Relaxed structures from a DFT study of gaseous LaOF; name: fluorooxolanthanum

They can include metastable forms and fragments. An ion may have rearranged or come apart. Learned potentials proposed many of the starting structures.

The neutral form of LaOF (1 F, 1 La and 1 O atoms, singlet), relaxed in ωB97X-D3(BJ):
3
pbc="F F F"
La -0.551 0.353 -0.391
O -0.694 -1.548 -0.147
F 1.244 1.195 0.538

The cation of LaOF (1 F, 1 La and 1 O atoms, charge +1, doublet), relaxed in ωB97X-D3(BJ):
3
pbc="F F F"
La -0.581 0.495 -0.247
O -0.667 -1.655 -0.171
F 1.248 1.161 0.418

The anion of LaOF (1 F, 1 La and 1 O atoms, charge -1, doublet), relaxed in ωB97X-D3(BJ):
3
pbc="F F F"
La -0.606 0.325 -0.412
O -0.626 -1.603 -0.054
F 1.232 1.278 0.466
